Relaxed point defects in SrCaGa4O8 (P21/c)

Each is one defect in a periodic cell, named by the atoms that it adds and removes. Nearby atoms may have rearranged, and its site needn't be the most stable one. Unless it was free, the lattice is the bulk crystal's, which may come from another functional.

One O vacancy (Ca8Ga32O63Sr8, charge +2), loosely relaxed in r2SCAN:
111
Lattice="8.1509 -8.8885 0.4949 -8.1509 -8.8885 -0.4949 7.8795 0 -10.1745" pbc="T T T"
O 5.633 -14.09 -9.844
O 3.829 -10.206 -9.799
O 6.149 -8.248 -9.818
O 5.768 -5.284 -9.841
O 6.376 -2.351 -9.669
O 6.619 -11.189 -9.565
O 11.962 -9.477 -9.482
O 14.663 -8.22 -9.356
Ga 2.093 -9.741 -9.348
Ga 5.494 -9.83 -9.078
Ga 10.175 -9.563 -8.926
Ga 6.486 -12.842 -8.791
Ca 7.813 -6.887 -8.817
Ga 6.418 -3.939 -8.754
Ca 8.019 -15.812 -8.686
Ga 9.821 -12.769 -8.709
Ga 13.673 -9.681 -8.749
Sr 4.123 -6.88 -8.718
Ga 9.738 -3.916 -8.684
O 8.166 -13.522 -8.409
O 1.878 -8.124 -8.44
O 1.543 -11.153 -8.306
Sr 12.312 -6.94 -8.295
O 8.082 -4.609 -8.283
O 2.744 -13.844 -8.199
O 2.748 -4.93 -8.143
O 9.867 -11.078 -7.913
O 9.92 -8.016 -7.944
O 4.924 -9.334 -7.379
O 6.248 -15.601 -7.189
O 5.83 -12.577 -7.064
O -0.374 -9.25 -7.072
O 6.187 -6.711 -7.129
O 13.17 -9.289 -6.973
O 5.741 -3.668 -7.038
Ga -1.968 -8.381 -6.837
Sr 3.616 -11.309 -6.744
Ga 1.223 -8.408 -6.706
Sr 3.614 -2.28 -6.67
Ca -0.179 -11.532 -6.647
O 7.691 -9.205 -6.631
Ga 2.216 -14.311 -6.479
Ga 2.22 -5.397 -6.426
Ga 6.079 -8.388 -6.301
Ga 5.602 -14.196 -6.182
Ca 8.005 -11.447 -6.204
Ga 9.278 -8.359 -6.223
Ga 5.567 -5.291 -6.137
O 1.007 -6.722 -5.999
O 3.881 -14.807 -5.843
O 1.576 -12.753 -5.653
O 3.857 -5.873 -5.724
O 1.566 -3.815 -5.692
O 2.123 -9.598 -5.634
O 9.146 -6.694 -5.472
O 10.107 -9.583 -5.116
O -2.109 -8.097 -5.005
O 6.299 -13.937 -4.488
O -1.214 -11.028 -4.539
O 5.806 -8.228 -4.488
O 6.338 -4.985 -4.483
O 4.03 -11.86 -4.351
O 4.002 -2.908 -4.291
O 6.903 -11.064 -4.177
Ga 2.341 -12.528 -3.971
Ca -0.167 -6.244 -4.029
Ga 2.284 -3.589 -4.004
Ga 1.876 -9.523 -3.86
Ga -1.406 -9.331 -3.853
Ga 5.689 -12.366 -3.702
Ga 5.667 -3.443 -3.686
Sr 4.275 -15.439 -3.468
Ca 8.088 -6.133 -3.53
Ga 6.713 -9.41 -3.417
Sr 4.312 -6.575 -3.381
Ga 9.858 -9.409 -3.313
O -5.202 -8.523 -3.286
O 0.304 -8.614 -3.18
O 2.097 -14.151 -3.093
O 2.122 -5.231 -3.123
O 1.696 -11.124 -2.958
O 1.587 -2.199 -3.005
O 8.283 -8.455 -2.839
O 2.929 -8.519 -2.663
O -1.858 -6.68 -2.363
O -2.222 -9.627 -2.211
O 5.141 -12.818 -1.985
O -0.274 -4.365 -1.974
O 5.117 -3.997 -1.994
Sr -4.448 -10.955 -1.943
O -0.259 -13.163 -1.847
O 6.326 -6.643 -1.835
O 6.304 -9.656 -1.61
Ga -5.835 -8.004 -1.624
Ga -1.906 -13.893 -1.454
Ga 1.489 -8.178 -1.547
Ga -1.927 -5.028 -1.479
Ga 1.362 -13.913 -1.389
Ca -0.181 -10.933 -1.419
Sr 3.819 -10.818 -1.374
Ga 1.372 -4.996 -1.434
Ga -2.524 -8.029 -1.296
Ca -0.005 -2.177 -1.289
Ga 7.156 -8.044 -0.995
O -4.247 -7.367 -0.959
O 0.871 -15.704 -0.899
O -6.564 -9.534 -0.855
O 1.234 -6.647 -0.633
O 1.385 -9.584 -0.374
O 2.295 -12.743 -0.335
O 2.046 -3.687 -0.333

One Sr vacancy (Ca8Ga32O64Sr7, charge -2), relaxed in r2SCAN:
111
Lattice="8.1509 -8.8885 0.4949 -8.1509 -8.8885 -0.4949 7.8795 0 -10.1745" pbc="T T T"
O 6.393 -8.431 -9.972
O 3.864 -10.153 -9.855
O 6.027 -5.312 -9.853
O 5.679 -14.108 -9.844
O 6.668 -2.293 -9.55
O 6.625 -11.2 -9.531
Ga 2.153 -9.661 -9.358
O 14.349 -8.299 -9.338
O 11.97 -10.293 -9.238
Ga 5.498 -9.789 -9.095
Ca 7.94 -15.893 -8.88
Ca 7.681 -6.833 -8.937
Ga 6.554 -12.862 -8.794
Ga 10.231 -9.727 -8.847
Ga 6.539 -3.952 -8.762
Ga 9.83 -12.81 -8.69
Ga 9.816 -3.862 -8.663
Ga 13.642 -9.857 -8.594
O 8.196 -13.64 -8.452
O 1.672 -8.131 -8.478
O 1.624 -11.095 -8.304
Sr 12.286 -6.869 -8.257
O 8.196 -4.581 -8.179
O 2.825 -13.761 -8.13
O 2.873 -4.715 -8.077
O 9.601 -11.132 -7.857
O 10.03 -8.117 -7.942
O 5.051 -9.51 -7.34
O 6.246 -15.648 -7.179
O 6.318 -6.728 -7.086
O 5.807 -3.683 -7.065
O 5.892 -12.633 -7.049
O 13.101 -9.356 -6.896
O -0.443 -9.285 -6.932
Ga -2.046 -8.414 -6.806
Sr 3.571 -2.463 -6.772
Ca -0.187 -11.559 -6.695
Sr 3.638 -11.324 -6.694
Ga 1.195 -8.438 -6.72
O 7.711 -9.214 -6.466
Ga 2.274 -5.442 -6.516
Ga 2.246 -14.29 -6.441
Ga 6.069 -8.38 -6.33
Ca 7.97 -11.469 -6.159
Ga 9.331 -8.398 -6.228
Ga 5.566 -5.331 -6.206
Ga 5.651 -14.239 -6.149
O 1.076 -6.74 -6.007
O 3.907 -14.742 -5.771
O 1.564 -12.729 -5.675
O 1.502 -3.895 -5.68
O 2.152 -9.601 -5.649
O 3.862 -5.703 -5.622
O 9.245 -6.73 -5.459
O 10.217 -9.657 -5.202
O -2.446 -8.203 -5.034
O -1.285 -11.093 -4.658
O 6.351 -13.978 -4.456
O 5.661 -8.231 -4.533
O 6.363 -5.052 -4.512
O 3.991 -11.907 -4.28
O 3.987 -2.929 -4.319
O 6.836 -11.106 -4.144
Ga 2.241 -12.472 -3.972
Ga -1.5 -9.386 -3.994
Ca -0.017 -6.296 -3.994
Ga 2.275 -3.614 -4.034
Ga 1.751 -9.41 -3.873
Ga 5.665 -12.428 -3.675
Ga 5.652 -3.511 -3.744
O 0.128 -8.588 -3.63
Ga 6.617 -9.4 -3.503
Ca 8.085 -6.325 -3.494
Ga 9.863 -9.451 -3.419
O -5.316 -8.465 -3.364
Sr 4.29 -6.494 -3.382
Sr 4.281 -15.415 -3.344
O 2.005 -14.083 -3.089
O 8.242 -8.617 -3.128
O 2.089 -5.204 -3.078
O 1.615 -11.051 -2.983
O 1.609 -2.207 -3.026
O 2.873 -8.422 -2.797
O -1.683 -6.647 -2.362
O -2.213 -9.626 -2.282
O 5.133 -12.906 -1.964
Sr -4.43 -10.888 -2.001
O 5.094 -4.022 -2.036
O -0.24 -4.134 -1.86
O 6.389 -6.615 -1.846
O -0.288 -12.985 -1.715
O 5.958 -9.645 -1.749
Ga -5.8 -7.916 -1.64
Ga -1.889 -13.849 -1.462
Ga -1.823 -5.02 -1.472
Ga 1.332 -13.803 -1.352
Sr 3.713 -10.937 -1.435
Ga 1.373 -4.891 -1.381
Ca -0.058 -1.868 -1.382
Ca -0.141 -10.663 -1.314
Ga -2.431 -8.003 -1.318
O -4.121 -7.303 -1.265
Ga 2.342 -7.91 -1.094
O -6.485 -9.483 -0.885
Ga 5.759 -8.029 -0.849
O 1.094 -15.521 -0.749
O 1.204 -6.556 -0.626
O 4.03 -7.438 -0.484
O 1.672 -9.488 -0.375
O 2.257 -12.612 -0.315
O 2.211 -3.672 -0.291

One Sr vacancy (Ca8Ga32O64Sr7, charge -1, atomic moments summing to 0.9 μB), loosely relaxed in r2SCAN:
111
Lattice="8.1509 -8.8885 0.4949 -8.1509 -8.8885 -0.4949 7.8795 0 -10.1745" pbc="T T T"
O 6.393 -8.425 -9.965
O 3.864 -10.124 -9.852
O 6.014 -5.319 -9.862
O 5.683 -14.112 -9.843
O 6.659 -2.301 -9.551
O 6.626 -11.199 -9.536
Ga 2.146 -9.665 -9.348
O 14.351 -8.301 -9.336
O 11.969 -10.302 -9.232
Ga 5.506 -9.791 -9.09
Ca 7.919 -15.882 -8.872
Ca 7.716 -6.852 -8.925
Ga 6.544 -12.859 -8.794
Ga 10.236 -9.723 -8.848
Ga 6.533 -3.954 -8.762
Ga 9.808 -12.794 -8.708
Ga 9.812 -3.864 -8.667
Ga 13.64 -9.856 -8.595
O 1.664 -8.126 -8.478
O 8.19 -13.631 -8.442
O 1.618 -11.1 -8.303
Sr 12.285 -6.866 -8.26
O 8.189 -4.594 -8.201
O 2.816 -13.762 -8.135
O 2.855 -4.698 -8.079
O 10.022 -8.114 -7.945
O 9.605 -11.131 -7.85
O 5.075 -9.518 -7.331
O 6.246 -15.646 -7.178
O 5.887 -12.628 -7.05
O 6.324 -6.736 -7.087
O 5.803 -3.692 -7.069
O 13.103 -9.354 -6.896
O -0.441 -9.279 -6.927
Ga -2.05 -8.408 -6.806
Sr 3.588 -2.447 -6.766
Ca -0.189 -11.558 -6.689
Sr 3.636 -11.324 -6.69
Ga 1.195 -8.432 -6.711
O 7.728 -9.219 -6.451
Ga 2.268 -5.439 -6.506
Ga 2.245 -14.285 -6.444
Ga 6.082 -8.383 -6.316
Ga 5.653 -14.235 -6.154
Ca 7.952 -11.485 -6.165
Ga 9.343 -8.385 -6.226
Ga 5.578 -5.335 -6.202
O 1.069 -6.732 -6.011
O 3.907 -14.739 -5.78
O 1.564 -12.725 -5.676
O 2.159 -9.593 -5.65
O 1.51 -3.883 -5.689
O 3.866 -5.709 -5.636
O 9.243 -6.723 -5.456
O 10.237 -9.632 -5.189
O -2.454 -8.203 -5.033
O -1.292 -11.094 -4.662
O 6.352 -13.973 -4.458
O 5.684 -8.225 -4.522
O 6.36 -5.051 -4.511
O 3.992 -11.905 -4.281
O 3.986 -2.931 -4.323
O 6.849 -11.103 -4.137
Ga 2.242 -12.471 -3.974
Ga -1.499 -9.388 -4.003
Ca -0.021 -6.301 -3.999
Ga 2.276 -3.612 -4.035
Ga 1.752 -9.411 -3.874
Ga 5.667 -12.421 -3.68
Ga 5.651 -3.511 -3.739
O 0.126 -8.588 -3.635
Ga 6.632 -9.4 -3.489
Ca 8.078 -6.307 -3.496
Sr 4.282 -15.389 -3.384
Ga 9.87 -9.451 -3.41
Sr 4.287 -6.495 -3.377
O -5.307 -8.452 -3.34
O 2.009 -14.087 -3.092
O 8.261 -8.605 -3.121
O 2.079 -5.199 -3.085
O 1.613 -11.052 -2.985
O 1.615 -2.202 -3.022
O 2.874 -8.424 -2.798
O -1.708 -6.651 -2.371
O -2.214 -9.637 -2.288
O 5.129 -12.909 -1.97
Sr -4.423 -10.911 -1.982
O 5.09 -4.028 -2.035
O 6.391 -6.62 -1.847
O -0.241 -4.142 -1.848
O -0.293 -12.99 -1.726
O 5.972 -9.647 -1.742
Ga -5.853 -7.928 -1.634
Ga -1.892 -13.856 -1.463
Ga -1.829 -5.019 -1.488
Ga 1.328 -13.796 -1.363
Sr 3.715 -10.927 -1.441
Ga 1.379 -4.898 -1.381
Ca -0.065 -1.876 -1.367
Ca -0.13 -10.677 -1.321
Ga -2.391 -8.026 -1.33
O -4.126 -7.356 -1.28
Ga 2.343 -7.917 -1.095
O -6.494 -9.494 -0.876
Ga 5.759 -8.03 -0.846
O 1.096 -15.508 -0.734
O 1.198 -6.564 -0.634
O 4.029 -7.442 -0.485
O 1.669 -9.492 -0.372
O 2.259 -12.612 -0.324
O 2.205 -3.669 -0.295

One Ca vacancy (Ca7Ga32O64Sr8, charge -2), relaxed in r2SCAN:
111
Lattice="8.1509 -8.8885 0.4949 -8.1509 -8.8885 -0.4949 7.8795 0 -10.1745" pbc="T T T"
O 5.535 -13.909 -9.884
O 5.658 -5.177 -9.867
O 6.216 -8.304 -9.83
O 3.882 -10.4 -9.703
O 6.752 -11.181 -9.486
O 6.721 -2.294 -9.531
O 14.273 -8.304 -9.395
O 12.027 -10.328 -9.258
Ga 2.152 -9.772 -9.336
Ga 5.538 -9.883 -9.071
Ga 10.327 -9.71 -8.847
Ca 7.952 -7.051 -8.837
Sr 4.139 -6.844 -8.753
Ga 6.556 -3.969 -8.811
Ga 6.51 -12.882 -8.737
Ga 9.733 -12.772 -8.657
Ga 9.796 -3.947 -8.709
Ga 13.697 -9.834 -8.599
O 8.173 -4.782 -8.456
O 1.487 -11.189 -8.348
O 2.175 -8.264 -8.311
Sr 12.396 -6.826 -8.332
O 2.802 -4.855 -8.16
O 2.766 -13.82 -8.13
O 8.125 -13.317 -8.013
O 10.093 -8.093 -7.946
O 9.754 -11.088 -7.797
O 5.03 -9.368 -7.367
O 6.245 -6.716 -7.202
O 6.057 -15.549 -7.144
O 5.694 -12.552 -7.059
O 5.887 -3.701 -7.078
O 13.177 -9.387 -6.877
O -0.411 -9.2 -6.946
Ga -2.006 -8.309 -6.856
Sr 3.572 -11.245 -6.764
Ga 1.217 -8.385 -6.752
Sr 3.637 -2.412 -6.768
Ca -0.193 -11.432 -6.669
O 7.785 -9.184 -6.619
Ga 2.206 -5.392 -6.488
Ga 2.182 -14.274 -6.433
Ca 7.936 -11.539 -6.309
Ga 6.161 -8.371 -6.333
Ga 9.405 -8.401 -6.217
Ga 5.638 -5.311 -6.174
Ga 5.523 -14.154 -6.132
O 1.093 -6.734 -5.948
O 3.893 -5.83 -5.814
O 1.507 -12.694 -5.694
O 1.535 -3.83 -5.704
O 3.795 -14.624 -5.634
O 2.064 -9.629 -5.645
O 9.162 -6.723 -5.489
O 10.331 -9.575 -5.154
O -2.379 -8.148 -5.033
O -1.309 -11.074 -4.65
O 5.791 -8.167 -4.551
O 6.318 -13.932 -4.464
O 6.371 -5.067 -4.492
O 3.997 -3.03 -4.382
O 3.987 -11.801 -4.337
O 6.858 -11.078 -4.232
Ga 2.267 -12.442 -4.024
Ga -1.506 -9.372 -3.987
Ca -0.107 -6.335 -4.025
Ga 2.259 -3.598 -4.025
Ga 1.721 -9.417 -3.876
Ga 5.645 -12.358 -3.735
Ga 5.662 -3.514 -3.729
Ga 6.677 -9.399 -3.515
O 0.111 -8.595 -3.535
Sr 4.258 -15.389 -3.375
Ga 9.94 -9.43 -3.373
Sr 4.268 -6.495 -3.434
Ca 8.107 -6.326 -3.416
O -5.211 -8.495 -3.285
O 2.06 -14.036 -3.12
O 8.304 -8.626 -3.106
O 2.016 -5.209 -3.116
O 1.621 -11.06 -2.981
O 1.645 -2.196 -3.002
O 2.883 -8.444 -2.836
O -1.784 -6.618 -2.339
O -2.183 -9.646 -2.242
O 5.082 -4.032 -2.055
O 5.098 -12.876 -2.028
Sr -4.407 -10.943 -1.916
O 6.338 -6.62 -1.888
O -0.299 -13.043 -1.812
O 5.956 -9.665 -1.806
O -0.282 -4.117 -1.76
Ga -5.822 -7.951 -1.59
Ga -1.904 -13.873 -1.473
Ga -1.891 -4.962 -1.481
Ga 1.329 -13.83 -1.391
Sr 3.708 -10.933 -1.443
Ga 1.335 -4.929 -1.39
Ca -0.058 -10.781 -1.33
Ga -2.401 -8.036 -1.332
Ca -0.051 -1.82 -1.338
Ga 2.332 -7.928 -1.145
O -4.134 -7.471 -0.958
O 1.1 -15.55 -0.928
O -6.409 -9.565 -0.863
Ga 5.743 -8.047 -0.885
O 1.126 -6.622 -0.7
O 4.001 -7.425 -0.552
O 2.13 -12.587 -0.291
O 1.665 -9.476 -0.342
O 2.253 -3.754 -0.326

One Ca vacancy (Ca7Ga32O64Sr8, charge -1, atomic moments summing to 0.9 μB), relaxed in r2SCAN:
111
Lattice="8.1509 -8.8885 0.4949 -8.1509 -8.8885 -0.4949 7.8795 0 -10.1745" pbc="T T T"
O 5.548 -13.931 -9.887
O 5.652 -5.173 -9.855
O 6.214 -8.297 -9.83
O 3.883 -10.399 -9.695
O 6.747 -11.166 -9.502
O 6.712 -2.288 -9.525
O 14.251 -8.295 -9.379
Ga 2.149 -9.772 -9.333
O 12.011 -10.32 -9.243
Ga 5.534 -9.866 -9.068
Ga 10.295 -9.723 -8.861
Ga 6.465 -12.842 -8.763
Ca 7.947 -7.042 -8.845
Ga 6.557 -3.966 -8.805
Ga 9.764 -12.808 -8.672
Sr 4.154 -6.859 -8.737
Ga 9.796 -3.943 -8.712
Ga 13.691 -9.836 -8.588
O 8.175 -4.779 -8.454
Sr 12.356 -6.839 -8.367
O 1.489 -11.189 -8.346
O 2.171 -8.259 -8.315
O 2.781 -4.899 -8.158
O 2.776 -13.822 -8.141
O 8.104 -13.3 -8.041
O 10.075 -8.116 -7.951
O 9.737 -11.129 -7.82
O 5.031 -9.356 -7.362
O 6.264 -6.716 -7.192
O 6.033 -15.531 -7.133
O 5.703 -12.526 -7.067
O 5.887 -3.695 -7.072
O -0.414 -9.187 -6.992
O 13.154 -9.357 -6.876
Sr 3.562 -11.222 -6.767
Ga 1.215 -8.377 -6.757
Ga -2.009 -8.323 -6.848
Ca -0.184 -11.427 -6.665
Sr 3.64 -2.414 -6.747
O 7.785 -9.203 -6.605
Ga 2.18 -14.278 -6.457
Ga 2.218 -5.404 -6.463
Ca 7.941 -11.525 -6.254
Ga 6.169 -8.369 -6.323
Ga 9.402 -8.41 -6.215
Ga 5.651 -5.31 -6.171
Ga 5.541 -14.1 -6.116
O 1.073 -6.73 -5.95
O 3.905 -5.838 -5.812
O 3.818 -14.629 -5.66
O 1.521 -12.705 -5.702
O 2.033 -9.639 -5.652
O 1.55 -3.829 -5.708
O 9.178 -6.729 -5.497
O 10.332 -9.581 -5.154
O -2.372 -8.132 -5.039
O -1.316 -11.06 -4.657
O 6.341 -13.915 -4.463
O 5.811 -8.156 -4.54
O 6.377 -5.058 -4.489
O 3.998 -11.839 -4.353
O 3.997 -3.024 -4.375
O 6.863 -11.071 -4.208
Ga 2.271 -12.454 -4.029
Ga -1.514 -9.364 -3.979
Ca -0.094 -6.334 -3.997
Ga 2.262 -3.598 -4.019
Ga 1.714 -9.425 -3.878
Ga 5.659 -12.352 -3.707
Ga 5.664 -3.508 -3.729
Ga 6.686 -9.389 -3.498
O 0.108 -8.6 -3.527
Sr 4.267 -15.384 -3.355
Ga 9.946 -9.432 -3.369
Sr 4.272 -6.497 -3.429
Ca 8.093 -6.334 -3.444
O -5.207 -8.487 -3.285
O 2.062 -14.056 -3.132
O 8.315 -8.622 -3.094
O 2.016 -5.211 -3.118
O 1.629 -11.073 -2.988
O 1.646 -2.196 -2.998
O 2.886 -8.457 -2.845
O -1.787 -6.615 -2.337
O -2.194 -9.64 -2.242
O 5.089 -4.029 -2.053
O 5.092 -12.882 -2.019
Sr -4.407 -10.95 -1.915
O 6.348 -6.623 -1.884
O -0.294 -13.039 -1.809
O 5.962 -9.666 -1.792
O -0.284 -4.125 -1.759
Ga -5.811 -7.96 -1.586
Ga -1.899 -13.874 -1.482
Ga -1.894 -4.964 -1.467
Ga 1.333 -13.828 -1.413
Sr 3.712 -10.925 -1.446
Ca -0.069 -10.768 -1.358
Ga 1.336 -4.933 -1.389
Ga -2.405 -8.031 -1.33
Ca -0.048 -1.831 -1.339
Ga 2.327 -7.935 -1.159
O -4.136 -7.454 -0.957
O 1.103 -15.549 -0.919
O -6.41 -9.564 -0.861
Ga 5.745 -8.046 -0.883
O 1.127 -6.628 -0.705
O 3.998 -7.431 -0.567
O 1.66 -9.49 -0.36
O 2.14 -12.609 -0.295
O 2.258 -3.761 -0.327

One Ga vacancy (Ca8Ga31O64Sr8, charge -3), loosely relaxed in r2SCAN:
111
Lattice="8.1509 -8.8885 0.4949 -8.1509 -8.8885 -0.4949 7.8795 0 -10.1745" pbc="T T T"
O 5.496 -13.922 -9.875
O 5.716 -5.202 -9.869
O 3.92 -10.377 -9.773
O 6.242 -8.301 -9.846
O 6.673 -2.266 -9.538
O 6.78 -11.154 -9.445
Ga 2.178 -9.763 -9.373
O 14.396 -8.192 -9.277
O 12.154 -10.2 -9.172
Ga 5.537 -9.861 -9.084
O 2.085 -8.031 -8.96
Ca 7.935 -7.01 -8.851
Ga 6.494 -12.859 -8.776
Ga 10.413 -9.707 -8.816
Sr 4.134 -6.824 -8.789
Ga 6.561 -3.937 -8.805
Ga 9.754 -12.784 -8.679
Ca 0.038 -7.124 -8.652
Ga 9.824 -3.967 -8.718
O 8.186 -4.767 -8.502
O 1.593 -11.195 -8.38
O 8.129 -13.562 -8.312
Ga 13.897 -9.715 -8.29
Sr 12.295 -6.87 -8.312
O 2.794 -4.854 -8.163
O 2.769 -13.83 -8.093
O 9.997 -8.107 -7.947
O 9.709 -11.11 -7.833
O -0.919 -9.301 -7.799
O 4.984 -9.333 -7.393
O 6.073 -15.542 -7.15
O 6.235 -6.715 -7.185
O 5.777 -12.549 -7.054
O 5.777 -3.712 -7.126
O 12.754 -9.141 -6.833
Ga -2.188 -8.349 -6.844
Sr 3.591 -2.438 -6.772
Sr 3.565 -11.212 -6.713
Ca 0.111 -10.985 -6.6
O 7.727 -9.219 -6.557
Ga 2.139 -5.458 -6.504
Ga 2.181 -14.298 -6.403
Ga 6.119 -8.361 -6.324
O 0.772 -6.59 -6.337
Ca 7.951 -11.51 -6.225
Ga 9.365 -8.434 -6.207
Ga 5.573 -5.298 -6.201
Ga 5.514 -14.145 -6.128
O 3.835 -5.85 -5.794
O 1.556 -3.805 -5.737
O 3.813 -14.714 -5.647
O 1.46 -12.784 -5.624
O 1.864 -9.957 -5.61
O 9.157 -6.755 -5.491
O 10.244 -9.622 -5.121
O -2.205 -8.108 -5.016
O -1.324 -11.039 -4.715
O 6.319 -13.93 -4.474
O 5.732 -8.194 -4.539
O 6.305 -5.091 -4.504
O 3.985 -2.991 -4.361
O 3.996 -11.914 -4.349
Ca -0.131 -6.507 -4.292
O 6.842 -11.064 -4.18
Ga 2.248 -12.464 -3.98
Ga 2.238 -3.593 -4.047
Ga 1.75 -9.49 -3.902
Ga -1.462 -9.398 -3.918
Ga 5.666 -3.499 -3.781
Ga 5.658 -12.38 -3.706
Ga 6.664 -9.371 -3.481
Ca 8.09 -6.283 -3.485
O 0.151 -8.677 -3.413
Sr 4.279 -6.492 -3.409
Sr 4.257 -15.375 -3.295
Ga 9.909 -9.402 -3.327
O -5.272 -8.439 -3.236
O 2.017 -5.219 -3.155
O 2.026 -14.088 -3.063
O 8.279 -8.569 -3.123
O 1.613 -2.199 -3.014
O 1.693 -11.101 -2.877
O 2.904 -8.463 -2.872
O -1.681 -6.628 -2.377
O -2.203 -9.66 -2.225
O 5.13 -4.022 -2.084
O 5.143 -12.899 -1.999
Sr -4.429 -10.977 -1.955
O 6.393 -6.624 -1.837
O -0.281 -13.037 -1.704
O 6.008 -9.634 -1.743
O -0.233 -4.106 -1.684
Ga -1.906 -13.864 -1.463
Ga -1.821 -4.998 -1.48
Ga -5.785 -7.956 -1.429
Ga -2.345 -8.016 -1.355
Ga 1.365 -4.974 -1.41
Ga 1.338 -13.862 -1.326
Sr 3.796 -10.943 -1.334
Ca 0.023 -10.768 -1.285
Ca -0.083 -1.845 -1.33
Ga 2.372 -7.969 -1.168
O -4.05 -7.332 -1.101
O -6.397 -9.66 -0.945
Ga 5.806 -8.04 -0.781
O 1.183 -6.66 -0.689
O 1.149 -15.522 -0.609
O 4.041 -7.446 -0.55
O 2.21 -12.599 -0.296
O 1.759 -9.516 -0.33
O 2.358 -3.862 -0.328

One Ga vacancy (Ca8Ga31O64Sr8, charge -2, atomic moments summing to 0.8 μB), loosely relaxed in r2SCAN:
111
Lattice="8.1509 -8.8885 0.4949 -8.1509 -8.8885 -0.4949 7.8795 0 -10.1745" pbc="T T T"
O 5.52 -13.939 -9.871
O 5.701 -5.198 -9.863
O 3.899 -10.312 -9.75
O 6.234 -8.296 -9.842
O 6.765 -11.156 -9.452
O 6.671 -2.268 -9.542
Ga 2.164 -9.71 -9.327
O 14.397 -8.193 -9.283
O 12.155 -10.208 -9.149
Ga 5.539 -9.852 -9.066
Ca 7.938 -7.011 -8.85
Ga 6.499 -12.856 -8.772
Ga 10.409 -9.711 -8.816
Sr 4.145 -6.841 -8.795
Ga 6.556 -3.936 -8.803
Ga 9.749 -12.783 -8.686
O 2.031 -8.014 -8.725
Ga 9.813 -3.948 -8.712
O 8.181 -4.76 -8.493
Ca 8.087 -16.036 -8.421
O 1.59 -11.175 -8.376
O 8.134 -13.589 -8.319
Ga 13.894 -9.718 -8.288
Sr 12.288 -6.868 -8.303
O 2.807 -4.851 -8.181
O 2.772 -13.813 -8.1
O 10.006 -8.105 -7.951
O 9.703 -11.118 -7.832
O -0.9 -9.293 -7.837
O 4.979 -9.326 -7.375
O 6.125 -15.524 -7.157
O 6.237 -6.711 -7.192
O 5.79 -12.536 -7.052
O 5.783 -3.706 -7.117
Ga -2.141 -8.335 -6.856
O 12.776 -9.123 -6.817
Sr 3.604 -2.413 -6.789
Sr 3.556 -11.204 -6.7
Ca 0.08 -10.998 -6.62
O 7.728 -9.195 -6.583
Ga 2.208 -5.445 -6.529
Ga 2.191 -14.282 -6.409
Ga 6.12 -8.351 -6.317
O 0.837 -6.651 -6.347
Ca 7.955 -11.471 -6.22
Ga 9.367 -8.424 -6.217
Ga 5.589 -5.298 -6.2
Ga 5.533 -14.135 -6.134
O 3.852 -5.898 -5.811
O 3.832 -14.697 -5.659
O 1.506 -3.887 -5.725
O 1.497 -12.749 -5.629
O 1.821 -9.868 -5.625
O 9.179 -6.747 -5.486
O 10.2 -9.665 -5.146
O -2.14 -8.083 -5.025
O -1.356 -11.032 -4.738
O 6.356 -13.931 -4.481
O 5.764 -8.176 -4.527
O 6.3 -5.091 -4.5
O 3.964 -3.047 -4.401
O 4.01 -11.907 -4.346
O 6.859 -11.058 -4.174
Ca -0.15 -6.517 -4.172
Ga 2.272 -12.486 -3.967
Ga 2.226 -3.625 -4.04
Ga 1.744 -9.495 -3.88
Ga -1.465 -9.404 -3.914
Ga 5.65 -3.5 -3.783
Ga 5.677 -12.378 -3.708
Ga 6.67 -9.369 -3.466
Ca 8.073 -6.295 -3.491
Ga 9.9 -9.433 -3.352
O 0.147 -8.694 -3.372
Sr 4.284 -6.501 -3.4
Sr 4.28 -15.375 -3.329
O -5.257 -8.454 -3.29
O 1.995 -5.249 -3.152
O 2.039 -14.11 -3.06
O 8.291 -8.579 -3.089
O 1.627 -2.214 -3.009
O 1.698 -11.112 -2.89
O 2.907 -8.467 -2.868
O -1.71 -6.636 -2.362
O -2.227 -9.667 -2.233
O 5.121 -4.011 -2.08
O 5.136 -12.913 -2.013
Sr -4.43 -10.975 -1.918
O 6.388 -6.626 -1.835
O -0.281 -13.05 -1.727
O 6.007 -9.638 -1.733
O -0.244 -4.115 -1.704
Ga -1.911 -13.862 -1.468
Ga -5.791 -7.949 -1.545
Ga -1.835 -4.994 -1.472
Ga 1.355 -4.976 -1.401
Ga 1.335 -13.862 -1.332
Sr 3.803 -10.945 -1.326
Ca 0.033 -10.779 -1.282
Ga -2.367 -8.036 -1.348
Ca -0.075 -1.85 -1.317
Ga 2.371 -7.972 -1.163
O -4.082 -7.374 -1.074
O -6.414 -9.583 -0.894
Ga 5.795 -8.04 -0.783
O 1.176 -6.664 -0.692
O 1.171 -15.526 -0.592
O 4.037 -7.444 -0.542
O 2.19 -12.591 -0.303
O 1.765 -9.524 -0.332
O 2.327 -3.836 -0.329
